Relaxed structures: Fm-3m Pt(100) on Pnma SrHfO3(010)

9 cells of Pt(100) on 2 of SrHfO3(010), with [01-1] along [101]; the film is strained by −2.1% and −2.4% in the plane and +3.4% along its normal. The learned potential PET-MAD placed the film on the substrate, for up to three pairs of terminations. DFT then relaxed up to 6 Å on each side of the interface, with the rest of the substrate held and the rest of the film rigid, and the same atoms of each slab alone.

The interface (Hf20O60Pt54Sr20), relaxed in r2SCAN+rVV10:
154
Lattice="5.7614 5.779 0 -5.7614 5.779 0 0 0 44.8" pbc="T T F"
O -2.52 2.734 6.976
O -0.359 5.622 6.975
O 5.402 5.622 6.975
O -2.52 8.513 6.976
Sr -0.113 3.11 7.119
Sr -2.763 5.997 7.115
Sr 2.999 5.997 7.115
Sr -0.113 8.889 7.119
O 1.177 1.712 8.737
O -4.055 4.602 8.738
O 1.706 4.602 8.738
O 1.177 7.491 8.737
Hf 0.015 0.022 8.971
Hf -2.896 2.91 8.971
Hf 2.866 2.91 8.971
Hf 0.015 5.801 8.971
O -1.184 4.08 9.259
O -1.693 6.971 9.259
O 4.068 6.971 9.259
O -1.184 9.859 9.259
Sr -0.018 2.741 11.071
O 2.497 2.986 11.054
Sr -2.86 5.629 11.07
Sr 2.902 5.629 11.07
O -5.375 5.875 11.054
O 0.386 5.875 11.054
Sr -0.018 8.52 11.071
O 2.497 8.765 11.054
O -1.258 4.152 12.794
O -1.622 7.042 12.794
O 4.139 7.042 12.794
O -1.259 9.931 12.794
Hf 0 0 13.085
Hf -2.881 2.889 13.085
Hf 2.881 2.889 13.085
Hf 0 5.779 13.085
O 1.258 1.627 13.377
O -4.139 4.516 13.377
O 1.622 4.516 13.377
O 1.259 7.406 13.377
O -2.488 2.81 15.122
Sr 0.03 3.031 15.122
O -0.393 5.7 15.122
O 5.369 5.7 15.122
Sr -2.91 5.92 15.122
Sr 2.851 5.92 15.122
O -2.488 8.589 15.122
Sr 0.03 8.81 15.122
O 1.258 1.627 16.867
O -4.139 4.516 16.867
O 1.622 4.516 16.867
O 1.259 7.406 16.867
Hf 0 0 17.159
Hf -2.881 2.889 17.159
Hf 2.881 2.889 17.159
Hf 0 5.779 17.159
O -1.258 4.152 17.45
O -1.622 7.042 17.45
O 4.139 7.042 17.45
O -1.259 9.931 17.45
Sr -0.03 2.748 19.195
O 2.488 2.969 19.195
Sr -2.851 5.638 19.195
Sr 2.91 5.638 19.195
O -5.369 5.858 19.195
O 0.393 5.858 19.195
Sr -0.03 8.527 19.195
O 2.488 8.748 19.195
O -1.624 7.047 20.889
O -1.208 4.113 20.95
O 4.108 7.026 21.145
O -1.252 9.931 21.136
Hf -5.702 5.776 21.225
Hf -0.006 5.773 21.231
Hf -2.918 8.627 21.23
Hf 2.846 8.7 21.23
O -4.022 4.636 21.288
O 1.145 1.741 21.354
O 1.647 4.55 21.495
O 1.218 7.457 21.509
Sr -0.063 2.943 23.236
Sr 2.936 5.819 23.202
O -2.721 3.258 23.287
O -5.532 5.716 23.292
O -0.486 5.758 23.277
O -2.686 8.283 23.281
Sr -0.049 8.701 23.345
Sr -2.981 5.775 23.352
O 1.434 4.329 24.699
O 1.476 7.201 24.72
O -1.424 1.465 24.814
O 4.257 4.398 24.853
Hf 2.868 3.008 25.245
Hf 0.116 5.779 25.217
Hf 5.635 5.794 25.298
Hf 2.89 8.557 25.263
O 1.394 1.496 25.452
O -1.301 7.358 25.535
O 1.344 10.017 25.455
O -1.358 4.268 25.56
Pt 1.032 1.922 27.514
Pt -0.901 3.861 27.547
Pt -0.902 7.709 27.539
Pt 1.027 9.651 27.521
Pt 1.035 5.783 27.839
Pt 2.934 3.884 27.864
Pt -2.825 5.788 27.931
Pt 4.816 5.784 27.9
Pt 2.929 7.68 27.868
Pt 0.944 3.799 29.716
Pt 0.948 7.753 29.731
Pt -0.888 1.965 29.767
Pt -2.847 3.843 29.797
Pt -4.766 5.782 29.801
Pt -0.902 5.781 29.804
Pt -2.843 7.72 29.799
Pt -0.881 9.592 29.762
Pt 2.901 5.777 29.901
Pt 0.994 1.927 31.838
Pt 2.908 3.842 31.829
Pt -0.927 3.851 31.838
Pt -2.845 5.78 31.828
Pt 0.982 5.775 31.831
Pt 4.841 5.777 31.833
Pt -0.925 7.707 31.84
Pt 2.908 7.714 31.831
Pt 0.995 9.632 31.839
Pt -0.928 1.925 33.864
Pt -2.849 3.852 33.864
Pt 0.992 3.851 33.864
Pt -4.769 5.778 33.864
Pt -0.928 5.778 33.864
Pt 2.913 5.778 33.864
Pt -2.848 7.704 33.864
Pt 0.992 7.704 33.864
Pt -0.928 9.63 33.864
Pt 0.991 1.924 35.891
Pt -0.929 3.85 35.891
Pt 2.912 3.85 35.891
Pt -2.85 5.777 35.891
Pt 0.991 5.777 35.891
Pt 4.832 5.777 35.891
Pt -0.929 7.703 35.891
Pt 2.912 7.703 35.891
Pt 0.991 9.629 35.891
Pt -0.931 1.923 37.869
Pt -2.851 3.85 37.869
Pt 0.99 3.85 37.869
Pt -4.772 5.776 37.869
Pt -0.931 5.776 37.869
Pt 2.91 5.776 37.869
Pt -2.851 7.702 37.869
Pt 0.99 7.702 37.869
Pt -0.931 9.629 37.869

The strained slab of Fm-3m Pt(100) alone (Pt54), relaxed in r2SCAN+rVV10:
54
Lattice="5.7614 5.779 0 -5.7614 5.779 0 0 0 23.04" pbc="T T F"
Pt 0.998 1.927 6.481
Pt -0.923 3.854 6.481
Pt 2.918 3.854 6.481
Pt -2.843 5.78 6.481
Pt 0.998 5.78 6.481
Pt 4.839 5.78 6.481
Pt -0.922 7.707 6.481
Pt 2.918 7.706 6.481
Pt 0.998 9.633 6.481
Pt -0.922 1.928 8.478
Pt -2.842 3.854 8.478
Pt 0.999 3.854 8.478
Pt -4.763 5.78 8.478
Pt -0.922 5.78 8.478
Pt 2.919 5.78 8.479
Pt -2.842 7.707 8.478
Pt 0.999 7.707 8.478
Pt -0.922 9.633 8.478
Pt 0.999 1.927 10.502
Pt -0.922 3.854 10.502
Pt 2.919 3.854 10.502
Pt -2.842 5.78 10.501
Pt 0.999 5.78 10.502
Pt 4.84 5.78 10.502
Pt -0.922 7.706 10.502
Pt 2.919 7.707 10.502
Pt 0.999 9.633 10.502
Pt -0.922 1.927 12.529
Pt -2.842 3.853 12.529
Pt 0.999 3.853 12.529
Pt -4.763 5.779 12.529
Pt -0.922 5.779 12.529
Pt 2.919 5.779 12.529
Pt -2.842 7.706 12.529
Pt 0.999 7.706 12.529
Pt -0.922 9.632 12.529
Pt 0.997 1.925 14.556
Pt -0.923 3.851 14.556
Pt 2.918 3.851 14.556
Pt -2.844 5.778 14.556
Pt 0.997 5.778 14.556
Pt 4.838 5.778 14.556
Pt -0.923 7.704 14.556
Pt 2.918 7.704 14.556
Pt 0.997 9.63 14.556
Pt -0.924 1.925 16.533
Pt -2.845 3.851 16.533
Pt 0.996 3.851 16.533
Pt -4.765 5.778 16.533
Pt -0.924 5.778 16.533
Pt 2.917 5.778 16.533
Pt -2.845 7.704 16.533
Pt 0.996 7.704 16.533
Pt -0.925 9.63 16.533

The interface (Hf20O60Pt54Sr20), relaxed in r2SCAN+rVV10:
154
Lattice="5.7614 5.779 0 -5.7614 5.779 0 0 0 44.8" pbc="T T F"
O -1.347 4.239 6.869
O -1.528 7.13 6.876
O 4.234 7.13 6.876
O -1.347 10.018 6.869
Hf -2.824 2.899 7.125
Hf -0.056 5.787 7.125
Hf 5.706 5.787 7.125
Hf -2.824 8.678 7.125
O 1.383 1.493 7.306
O -4.259 4.384 7.307
O 1.503 4.384 7.307
O 1.383 7.272 7.306
Sr 0.044 2.965 8.935
Sr -2.925 5.855 8.938
Sr 2.836 5.855 8.938
Sr 0.044 8.744 8.935
O -2.511 2.837 9.064
O -0.365 5.722 9.063
O 5.396 5.722 9.063
O -2.511 8.616 9.064
O 1.238 1.646 10.805
O -4.118 4.537 10.808
O 1.643 4.537 10.808
O 1.238 7.425 10.805
Hf 2.87 2.878 11.11
Hf 0.008 5.767 11.11
Hf 2.87 8.657 11.11
Hf 0.008 11.546 11.11
O -1.258 4.152 11.388
O -1.622 7.042 11.388
O 4.139 7.042 11.388
O -1.259 9.931 11.388
Sr -0.03 2.748 13.133
O 2.488 2.969 13.133
Sr -2.851 5.638 13.133
Sr 2.91 5.638 13.133
O -5.369 5.858 13.133
O 0.393 5.858 13.133
Sr -0.03 8.527 13.133
O 2.488 8.748 13.133
O -1.258 4.152 14.879
O -1.622 7.042 14.879
O 4.139 7.042 14.879
O -1.259 9.931 14.879
Hf 0 0 15.17
Hf -2.881 2.889 15.17
Hf 2.881 2.889 15.17
Hf 0 5.779 15.17
O 1.258 1.627 15.461
O -4.139 4.516 15.461
O 1.622 4.516 15.461
O 1.259 7.406 15.461
O -2.488 2.81 17.207
Sr 0.03 3.031 17.207
O -0.393 5.7 17.207
O 5.369 5.7 17.207
Sr -2.91 5.92 17.207
Sr 2.851 5.92 17.207
O -2.488 8.589 17.207
Sr 0.03 8.81 17.207
O 1.258 1.627 18.952
O -4.139 4.516 18.952
O 1.622 4.516 18.952
O 1.259 7.406 18.952
Hf 0 0 19.243
Hf -2.881 2.889 19.243
Hf 2.881 2.889 19.243
Hf 0 5.779 19.243
O -1.258 4.152 19.535
O -1.622 7.042 19.535
O 4.139 7.042 19.535
O -1.259 9.931 19.535
Sr -0.013 2.741 21.258
O 2.53 2.986 21.274
Sr -2.849 5.637 21.297
Sr 2.898 5.64 21.273
O -5.388 5.829 21.274
O 0.38 5.892 21.286
Sr -0.035 8.529 21.275
O 2.479 8.739 21.288
O -1.251 4.143 23.005
O -1.634 7.026 23.103
O 4.125 7.034 23.057
O -1.217 9.903 23.114
Hf 2.879 2.897 23.322
Hf -5.745 5.779 23.314
Hf 0.014 5.788 23.334
Hf 2.851 8.672 23.329
O 1.254 1.644 23.438
O 1.666 4.559 23.501
O -4.106 4.552 23.576
O 1.214 7.449 23.614
Sr -0.055 2.973 25.036
Sr -2.842 5.908 25.29
Sr 2.902 5.897 25.28
Sr -0.058 8.86 25.322
O -2.535 2.828 25.356
O -0.278 5.58 25.362
O 5.497 5.816 25.354
O -2.674 8.61 25.372
Pt 2.065 2.888 27.234
Pt -0.049 0.839 27.291
Pt -2.098 2.908 27.396
Pt -0.052 4.968 27.358
Pt -3.884 4.846 28.049
Pt 3.818 4.796 28.091
Pt 1.903 6.719 28.066
Pt -1.962 6.762 28.116
Pt 0 8.654 28.205
Pt 0.14 2.834 29.044
Pt -1.743 4.628 29.788
Pt 4.006 6.876 29.83
Pt 1.821 4.695 29.902
Pt -3.926 6.814 29.945
Pt 0.003 6.639 30.001
Pt -1.99 8.662 30.029
Pt 2.025 8.66 29.972
Pt 0.003 10.661 30.008
Pt -1.856 2.873 31.925
Pt -3.789 4.8 31.928
Pt 0.015 4.756 31.945
Pt 3.846 4.824 31.944
Pt -1.907 6.695 31.942
Pt 1.966 6.717 31.923
Pt 0.015 0.984 31.956
Pt 1.9 2.874 31.968
Pt 0.032 8.647 31.975
Pt 0.026 2.869 33.976
Pt -1.894 4.796 33.976
Pt 1.947 4.796 33.976
Pt -3.815 6.722 33.976
Pt 0.026 6.722 33.976
Pt 3.867 6.722 33.976
Pt -1.894 8.649 33.976
Pt 1.947 8.649 33.976
Pt 0.026 10.575 33.976
Pt 0.025 0.942 36.003
Pt -1.896 2.868 36.003
Pt 1.945 2.868 36.003
Pt -3.816 4.794 36.003
Pt 0.025 4.794 36.003
Pt 3.866 4.794 36.003
Pt -1.896 6.721 36.003
Pt 1.945 6.721 36.003
Pt 0.025 8.647 36.003
Pt 0.024 2.868 37.98
Pt -1.897 4.794 37.98
Pt 1.944 4.794 37.98
Pt -3.817 6.72 37.98
Pt 0.023 6.72 37.98
Pt 3.865 6.72 37.98
Pt -1.897 8.647 37.98
Pt 1.944 8.647 37.98
Pt 0.024 10.573 37.98
